Relaxed structures: amorphous Zn62Ga26In6Si6 oxide

A learned potential made each cell by melting and quenching, and DFT then relaxed it at 0 K.

A cell of the glass, with its volume free (Ga12In2O55Si3Zn28), relaxed in r2SCAN+rVV10:
100
Lattice="10.7517 0 0 0 10.7517 0 0 0 10.7517" pbc="T T T"
Zn 10.342 7.863 0.026
O 0.467 9.672 0.041
Zn 3.329 4.343 0.16
O 7.503 5.334 0.259
O 5.283 0.229 0.365
Zn 10.375 0.645 0.626
O 3.868 6.181 0.661
Zn 4.937 2.052 0.764
O 1.383 7.238 0.856
O 7.069 8.803 1.229
Zn 5.221 9.133 1.193
O 8.548 0.492 1.272
Zn 2.21 9.031 1.39
O 9.334 7.163 1.498
O 6.559 2.797 1.671
O 3.728 3.166 1.718
O 0.738 4.343 1.652
Zn 7.411 6.799 1.653
Ga 1.154 6.016 2.255
O 0.516 1.127 2.364
Zn 8.03 2.013 2.522
Ga 7.97 9.844 2.516
Zn 5.493 4.134 2.61
O 5.958 5.962 2.562
Zn 4.233 6.705 2.579
O 3.982 8.646 2.587
Zn 0.147 3.046 3.006
O 9.919 9.638 2.959
Ga 9.551 7.772 3.222
O 1.675 9.652 3.19
Zn 3.152 2.257 3.271
Si 0.386 10.642 3.4
O 2.592 6.15 3.52
O 7.383 0.437 3.673
O 0.102 6.636 3.719
O 9.21 2.721 3.812
O 7.92 8.317 3.826
O 3.849 0.652 4.014
Ga 3.429 9.628 4.025
O 1.647 3.018 4.282
O 4.472 3.698 4.276
Zn 5.703 0.556 4.457
Zn 2.738 4.561 4.643
O 0.202 0.367 4.964
Zn 8.821 1.471 5.165
In 1.393 7.25 5.221
O 5.401 9.435 5.237
O 2.792 8.716 5.527
Zn 7.367 9.132 5.49
O 6.973 4.581 5.633
Zn 1.264 1.9 5.799
Ga 5.478 3.511 5.777
O 5.836 1.691 6.089
O 10.485 8.134 6.192
O 1.86 5.465 6.307
O 8.367 10.716 6.323
O 9.484 5.337 6.536
Ga 4.384 8.523 6.501
Zn 10.246 10.059 6.572
Si 8.137 4.351 6.736
O 4.592 6.727 6.652
Zn 4.262 0.672 6.927
O 8.465 2.756 6.871
O 7.576 7.797 7
O 2.62 1.495 7.071
O 4.428 4.078 7.186
Ga 9.321 7.122 7.154
O 0.36 2.642 7.401
Zn 0.463 4.573 7.444
Ga 3.374 5.568 7.433
Zn 6.232 6.246 7.533
In 7.127 1.072 7.766
O 4.47 9.664 7.874
O 7.52 4.929 8.144
O 0.334 10.548 8.197
Ga 1.539 1.698 8.647
O 5.125 1.232 8.697
Zn 9.572 2.622 8.742
Zn 4.249 2.945 8.734
Ga 7.43 8.337 8.904
O 1.663 8.261 8.96
O 7.42 10.111 9.02
O 2.807 5.744 9.108
O 9.195 7.469 9.081
O 10.358 4.578 9.231
O 6.026 7.245 9.271
Si 1.228 9.772 9.298
O 7.854 2.058 9.534
O 2.417 0.163 9.553
O 2.458 3.094 9.596
Ga 4.257 10.42 9.57
Zn 8.791 5.544 9.673
O 0.125 1.907 10.056
O 5.188 3.852 10.194
Ga 2.793 7.247 10.163
Zn 5.625 5.837 10.544
Zn 7.256 0.382 10.633
Zn 7.098 3.479 10.588
Zn 0.749 3.712 10.58
O 3.681 8.88 10.686

A cell of the glass, with its volume free (Ga11In3O55Si3Zn28), relaxed in r2SCAN+rVV10:
100
Lattice="10.6927 0 0 0 10.6927 0 0 0 10.6927" pbc="T T T"
Ga 7.466 4.739 0.36
O 8.721 6.024 0.538
O 3.639 10.212 0.501
O 6.504 10.345 0.47
Si 2.317 9.202 0.642
O 5.695 5.111 0.735
Zn 7.155 1.647 0.852
Zn 10.677 0.557 1.071
O 5.421 7.787 1.179
O 5.156 2.108 1.288
O 3.189 4.924 1.334
Zn 1.529 6.242 1.34
O 2.731 7.787 1.357
Ga 8.107 9.627 1.492
O 7.833 3.436 1.638
Ga 5.17 9.577 1.567
O 1.158 9.817 1.64
Ga 4.669 3.844 1.796
O 8.654 0.708 2.009
O 0.427 2.08 2.209
Zn 9.003 6.544 2.283
In 4.302 6.586 2.479
Zn 9.373 2.667 2.601
O 9.159 8.52 2.612
O 0.216 6.364 2.67
O 6.743 9.534 2.933
Zn 0.34 8.554 3.024
Zn 4.635 1.332 3.116
O 4.148 10.093 3.11
O 3.335 2.747 3.329
Zn 7.204 4.346 3.428
O 5.28 4.678 3.403
Ga 1.551 2.291 3.624
O 2.726 5.812 3.831
O 7.892 6.15 3.822
Zn 7.749 0.7 3.858
Ga 0.937 5.51 4.123
Zn 7.878 8.238 4.123
O 8.228 2.9 4.193
O 4.86 7.622 4.277
Zn 2.649 10.005 4.424
O 5.901 0.887 4.501
O 0.809 3.703 4.537
O 1.539 8.487 4.491
Ga 5.456 9.52 4.522
Zn 3.699 4.089 4.763
O 1.614 0.908 4.949
Zn 3.084 7.244 5.158
Zn 5.763 6.162 5.341
O 9.387 8.331 5.471
O 8.759 0.673 5.571
Zn 8.937 6.333 5.552
O 0.105 5.987 5.691
O 6.856 8.999 5.663
O 4.156 10.008 5.868
Ga 8.228 2.428 5.993
O 4.169 5.38 6.068
O 3.343 2.297 6.308
Zn 0.527 8.027 6.269
In 5.074 1.157 6.492
Si 2.008 1.376 6.514
Zn 0.267 3.984 6.454
O 7.258 6.264 6.484
Ga 8.762 9.76 6.504
O 6.593 2.485 6.836
O 2.389 7.643 6.947
O 9.098 3.661 7.066
O 0.794 2.168 7.215
Zn 6.691 8.073 7.436
Zn 2.994 5.852 7.523
O 2.265 0.099 7.563
Zn 3.499 9.107 7.556
O 10.378 9.432 7.569
O 1.367 4.813 7.897
Zn 7.965 5.421 8.046
O 7.668 9.866 8.038
O 9.832 6.219 8.633
O 5.029 8.587 8.594
Ga 0.909 10.106 8.709
O 5.071 1.088 8.758
Zn 6.386 2.512 8.773
Zn 8.985 2.95 8.935
Si 0.323 5.222 9.095
O 4.032 5.575 9.123
O 7.185 7.025 9.075
Zn 1.087 2.387 9.17
Zn 6.082 10.145 9.231
O 7.317 4.111 9.318
Zn 8.899 10.602 9.367
O 7.953 1.562 9.733
O 10.483 3.79 9.703
O 0.122 0.742 9.788
O 1.8 8.968 9.813
Zn 8.911 7.468 9.908
O 2.76 2.784 10.022
In 5.342 6.896 9.983
Ga 2.945 4.599 10.193
O 1.382 5.741 10.225
Zn 3.978 1.337 10.403
O 9.103 9.205 10.667

A cell of the glass, with its volume free (Ga13In3O57Si2Zn29), relaxed in r2SCAN+rVV10:
104
Lattice="10.7677 0 0 0 10.7677 0 0 0 10.7677" pbc="T T T"
O 7.037 0.783 0.004
O 3.845 6.469 0.049
Ga 9.555 9.795 0.081
Zn 1.111 7.958 0.216
In 0.4 2.421 0.313
Ga 2.407 5.262 0.327
Si 8.236 1.801 0.412
Zn 3.556 2.448 0.428
O 5.924 8.32 0.424
O 2.833 9.308 0.641
O 9.571 0.905 0.748
Zn 4.096 8.045 1.18
O 0.314 9.476 1.162
Zn 7.545 4.675 1.259
O 2.015 1.62 1.384
Zn 10.676 5.205 1.438
O 8.505 9.169 1.542
O 7.869 2.82 1.601
O 1.354 6.532 1.552
O 5.751 5.258 1.723
O 4.97 2.403 1.795
O 2.85 4.223 1.847
Zn 6.626 9.468 1.812
Zn 1.821 10.532 1.831
O 10.741 3.361 2.178
O 8.972 5.504 2.223
Zn 8.601 7.318 2.348
Ga 4.449 3.921 2.735
Zn 10.028 9.585 2.862
Zn 4.268 1.067 2.951
Zn 1.644 2.881 3.132
Zn 9.139 3.183 3.138
O 4.006 7.557 3.058
Ga 5.508 6.424 3.175
O 6.807 7.688 3.176
O 5.778 10.474 3.193
Zn 2.107 6.871 3.303
O 3.008 10.451 3.483
O 0.225 0.202 3.716
O 9.435 8.108 4.005
O 3.455 2.626 4.096
Zn 4.434 9.184 4.12
O 4.868 5.058 4.196
Zn 6.895 0.725 4.347
O 8.15 2.215 4.443
O 1.592 8.344 4.588
O 1.821 5.508 4.68
O 0.37 2.814 4.817
Ga 1.626 10.234 4.787
In 7.563 8.419 4.998
Zn 10.712 7.393 5.233
In 9.851 1.158 5.307
O 9.763 5.484 5.477
O 8.125 10.322 5.509
Ga 0.596 4.439 5.572
Zn 3.521 5.443 5.652
O 5.554 8.758 5.721
O 5.605 1.45 5.812
Ga 4.014 2.471 5.859
O 7.414 6.606 6.045
Zn 7.211 2.566 6.284
O 3.026 10.153 6.296
O 0.514 0.021 6.352
Zn 2.368 8.266 6.522
Si 8.555 5.574 6.576
O 4.434 4.068 6.703
Zn 4.952 10.386 6.703
O 7.788 4.221 7.033
O 3.631 6.911 6.959
O 8.697 1.551 7.088
Zn 5.761 7.217 7.11
O 0.5 7.802 7.05
O 2.877 1.992 7.232
O 1.113 4.588 7.309
Ga 1.836 0.539 7.544
Zn 7.987 10.438 7.526
O 9.276 6.026 7.995
Zn 0.519 6.151 8.224
O 6.155 10.725 8.23
O 7.323 8.177 8.309
Zn 10.723 9.112 8.307
Zn 1.909 3.338 8.464
Ga 4.727 4.199 8.506
Zn 9.802 1.555 8.589
O 5.281 5.978 8.699
O 1.671 9.989 8.827
Ga 3.575 7.007 8.919
O 4.23 8.775 8.858
O 0.848 1.808 9.044
O 6.071 3.029 9
Zn 7.789 4.081 9.002
O 9.384 10.368 9.011
Ga 8.459 7.097 9.292
Zn 6.084 9.106 9.444
Ga 5.793 1.281 9.489
O 1.788 6.863 9.457
O 3.339 3.895 9.735
Ga 3.222 10.035 9.791
O 8.829 2.723 9.928
O 4.061 0.906 9.968
O 9.892 7.997 10.02
O 7.651 5.661 10.227
O 0.764 4.459 10.522
Zn 5.802 6.275 10.69

A cell of the glass, with its volume free (Ga11In3O55Si3Zn28), relaxed in r2SCAN+rVV10:
100
Lattice="10.5192 0 0 0 10.5192 0 0 0 10.5192" pbc="T T T"
Ga 1.957 8.572 0.241
Zn 5.292 9.041 0.176
O 4.222 5.181 0.323
O 8.378 0.421 0.444
O 0.366 2.034 0.433
O 6.33 2.786 0.503
O 7.196 8.515 0.539
O 0.353 9.415 0.979
O 3.598 8.912 1.168
Zn 1.072 5.428 1.38
O 6.965 6.006 1.405
Ga 0.716 0.613 1.537
O 9.611 5.474 1.525
O 5.649 0.426 1.676
Ga 2.94 2.675 1.729
O 1.608 7.224 1.805
Zn 5.407 4.953 1.987
O 2.368 0.993 2.224
Ga 7.192 7.742 2.221
Ga 6.147 2.189 2.291
Zn 8.481 0.223 2.394
Zn 3.939 10.416 2.372
O 1.796 3.936 2.494
Zn 10.507 8.108 2.45
Zn 3.494 7.593 2.639
Ga 8.249 5.074 2.698
O 4.424 2.927 2.798
O 6.901 3.822 3.037
O 8.629 8.802 2.99
O 10.267 0.921 3.145
O 5.623 8.338 3.088
O 4.475 6.017 3.32
O 7.255 1.182 3.616
Zn 0.415 2.859 3.634
Zn 2.901 5.021 3.794
O 7.633 6.557 3.871
O 9.392 4.022 3.992
Zn 6.129 10.092 4.065
O 4.274 0.237 4.313
O 0.253 8.291 4.414
Ga 5.798 7.005 4.513
O 2.866 8.021 4.51
O 1.229 5.833 4.624
Zn 0.238 10.391 4.728
In 3.896 2.246 4.889
In 7.729 2.889 4.906
Ga 8.54 8.249 4.891
O 1.653 2.434 5.096
Si 1.462 7.386 5.095
Zn 9.668 5.324 5.448
O 6.709 8.676 5.375
O 3.496 4.257 5.508
Zn 3.26 9.702 5.577
O 5.792 2.814 5.652
O 9.106 9.872 5.733
Zn 1.75 4.242 6.146
O 9.117 7.009 6.141
O 5.367 6.408 6.18
O 1.432 10.169 6.231
O 9.324 1.825 6.287
O 8.287 4.179 6.528
Zn 5.025 4.56 6.676
O 1.671 7.385 6.733
Zn 1.787 1.433 6.836
Si 8.755 0.412 6.91
O 3.754 1.284 7.042
Zn 3.679 7.075 6.952
O 7.14 0.523 7.116
O 0.293 4.875 7.138
O 4.138 8.958 7.144
Zn 5.639 1.765 7.343
Ga 9.799 3.295 7.446
In 6.152 9.107 7.426
Ga 8.924 7.116 7.932
Zn 0.829 9.203 7.889
O 0.894 2.456 8.127
O 3.609 5.494 8.196
O 9.545 0.062 8.307
O 5.632 3.499 8.264
Zn 7.358 4.209 8.251
Zn 1.142 6.191 8.509
O 7.704 8.37 8.464
Zn 3.593 10.411 8.517
O 10.364 7.77 8.887
O 8.21 5.773 9.041
O 8.89 3.189 9.101
O 5.448 10.379 9.206
O 2.003 9.833 9.335
O 5.12 7.309 9.523
Si 3.885 6.239 9.634
Zn 9.451 1.467 9.751
Ga 1.444 3.023 9.772
O 2.478 7.065 9.767
Zn 8.769 9.248 9.945
Zn 4.831 3.465 9.988
O 0.878 4.771 10.003
Zn 6.921 6.789 10.07
Zn 9.383 4.735 10.283
Zn 6.519 0.926 10.426
O 3.123 2.613 10.408

A cell of the glass, with its volume free (Ga12In2O55Si3Zn28), relaxed in r2SCAN+rVV10:
100
Lattice="10.6935 0 0 0 10.6935 0 0 0 10.6935" pbc="T T T"
Zn 5.092 2.21 0.006
Si 0.065 6.133 0.162
O 3.167 2.122 0.316
Zn 7.342 0.306 0.519
O 8.585 9.524 0.56
O 0.841 10.221 0.607
O 7.375 6.81 0.713
Zn 4.521 8.418 0.692
Zn 10.101 2.993 0.836
O 9.625 5.05 0.756
O 3.511 9.969 1.196
Zn 3.121 6.028 1.337
O 1.175 6.159 1.32
O 6.058 1.341 1.481
Ga 2.689 2.783 1.974
O 0.89 2.738 2.096
Zn 1.722 9.469 2.156
O 3.49 4.422 2.279
O 8.981 2.785 2.419
Zn 8.96 9.072 2.38
Zn 4.66 0.339 2.462
Ga 6.954 6.944 2.495
O 5.082 7.154 2.486
O 2.678 7.755 2.73
Zn 9.6 4.665 2.846
Zn 7.183 2.196 2.881
O 10.658 8.35 2.871
O 7.828 5.441 3.118
O 3.641 1.841 3.318
Zn 1.004 6.777 3.28
O 7.464 8.431 3.368
Si 4.075 7.944 3.539
O 9.414 10.593 3.526
In 10.623 1.633 3.569
O 4.56 9.493 3.733
O 1.403 10.608 3.774
Zn 4.285 3.734 3.898
O 6.702 0.702 4.109
O 0.264 5.19 4.2
O 6.143 3.383 4.261
Ga 0.172 9.354 4.485
Zn 6.285 9.372 4.583
Ga 7.149 4.861 4.709
Zn 2.673 0.985 4.892
Ga 8.372 0.193 5.038
O 8.973 1.975 5.047
O 3.916 7.376 5.029
O 1.203 2.364 5.105
Ga 1.427 4.143 5.319
O 0.916 7.783 5.286
Zn 5.912 1.725 5.528
O 3.293 4.41 5.48
O 6.386 6.255 5.576
O 8.518 4.391 5.938
Zn 10.387 6.386 5.921
O 10.036 10.077 6.038
O 7.278 9.872 6.137
Zn 4.52 5.924 6.153
Zn 2.579 8.27 6.155
O 4.146 1.652 6.315
Si 8.611 2.813 6.37
O 2.486 10.194 6.405
O 7.178 2.3 6.943
O 0.776 4.945 6.917
O 9.044 7.06 7.028
Zn 4.097 3.403 7.147
Zn 8.715 8.922 7.1
Zn 0.832 10.569 7.313
O 9.756 2.489 7.48
In 7.357 5.925 7.461
O 5.408 4.759 7.621
O 3.064 6.91 7.568
Ga 3.746 0.37 7.65
O 4.699 9.482 7.939
Ga 2.029 5.541 8.201
Zn 10.147 4.251 8.472
O 2.276 0.831 8.697
O 3.036 4.066 8.677
Zn 4.484 7.715 8.651
O 7.779 9.352 8.741
Zn 6.918 2.9 8.823
O 8.265 4.564 8.832
Ga 6.171 10.25 8.785
O 10.291 10.387 8.79
O 5.311 1.214 8.898
O 6.31 7.002 8.946
Ga 9.633 1.396 9.025
Zn 2.013 2.661 9.475
Zn 4.997 5.271 9.534
O 0.708 5.438 9.506
O 0.101 2.647 9.81
O 8.048 1.576 9.881
Ga 7.355 8.167 10.154
O 10.135 7.535 10.339
O 6.065 3.896 10.384
O 3.956 6.772 10.424
Ga 10.24 9.374 10.377
Zn 2.487 0.223 10.554
O 5.984 9.435 10.58
Zn 7.719 5.03 10.679

A cell of the glass, with its volume free (Ga11In3O54Si3Zn27), relaxed in r2SCAN+rVV10:
98
Lattice="10.6326 0 0 0 10.6326 0 0 0 10.6326" pbc="T T T"
O 7.101 5.195 0.008
O 4.706 7.775 0.129
O 2.355 10.139 0.055
Zn 3.207 6.367 0.179
O 4.247 4.821 0.496
Si 0.444 3.224 0.568
Ga 7.3 10.399 0.644
O 9.45 3.442 0.701
Zn 9.467 8.294 0.742
O 7.578 8.563 0.692
Zn 2.99 1.277 1.05
O 9.55 6.432 1.145
O 5.58 0.096 1.239
Zn 10.185 0.61 1.262
O 1.009 1.883 1.347
O 1.226 4.427 1.366
O 1.995 7.158 1.428
Ga 1.908 8.986 1.457
Zn 8.289 4.974 1.606
Ga 0.542 6.119 1.816
O 8.408 0.478 1.908
In 5.112 8.695 2.017
O 0.2 9.393 2.113
Ga 5.055 4.997 2.165
O 6.127 3.514 2.423
Zn 5.724 1.583 2.507
O 5.752 6.672 2.524
O 3.222 9.323 2.713
O 3.736 1.579 2.873
Zn 1.726 4.114 3.234
O 3.572 4.927 3.292
O 8.054 5.291 3.481
O 0.5 5.674 3.605
O 6.457 9.062 3.614
Zn 7.822 10.557 3.742
Zn 2.958 0.166 4.012
Ga 0.227 9.54 3.983
Zn 3.952 3.041 4.135
In 7.276 7.135 4.071
Zn 7.009 3.542 4.233
O 6.717 1.452 4.28
O 1.109 0.394 4.569
O 9.134 9.427 4.588
O 2.08 3.047 4.76
Zn 9.512 5.234 4.8
Zn 4.344 5.805 4.842
O 5.254 3.983 5.233
Zn 1.237 6.47 5.216
O 0.819 8.333 5.321
Zn 5.472 9.071 5.327
O 8.515 3.627 5.482
O 5.698 7.027 5.481
O 3.725 9.908 5.648
O 8.67 6.97 5.778
O 2.952 6.393 6.11
Zn 6.662 1.129 6.194
O 0.269 5.127 6.229
Ga 1.265 3.632 6.268
Ga 9.733 8.49 6.251
Zn 0.542 0.65 6.378
O 6.815 9.846 6.472
Zn 2.974 8.316 6.553
O 10.538 2.474 6.832
Si 8.994 3.077 6.913
Zn 4.744 3.517 6.99
Zn 3.71 0.358 7.238
O 10.066 9.995 7.343
O 5.147 1.72 7.389
O 8.104 1.801 7.36
Zn 5.755 6.51 7.352
O 2.704 3.624 7.498
Zn 8.75 6.144 7.653
O 10.331 7.267 7.828
Zn 3.027 5.587 7.887
O 4.493 7.932 7.882
O 1.92 0.841 8.003
O 8.769 4.244 8.063
O 4.969 4.969 8.3
O 1.896 8.747 8.259
In 6.305 9.116 8.294
Zn 8.878 0.428 8.489
O 7.228 7.207 8.504
Ga 2.321 2.459 8.919
Si 0.881 7.557 8.87
O 4.644 10.345 8.87
Ga 1 10.234 9.241
Ga 5.429 1.334 9.307
O 1.898 6.332 9.258
O 7.173 0.098 9.447
Zn 3.638 8.855 9.52
O 0.871 3.23 9.652
Zn 8.268 3.591 9.81
O 10.166 0.458 9.932
O 6.476 2.741 9.856
O 3.758 2.115 10.034
Ga 5.556 4.32 9.973
O 0.32 8.424 10.131
Zn 6.679 7.07 10.463
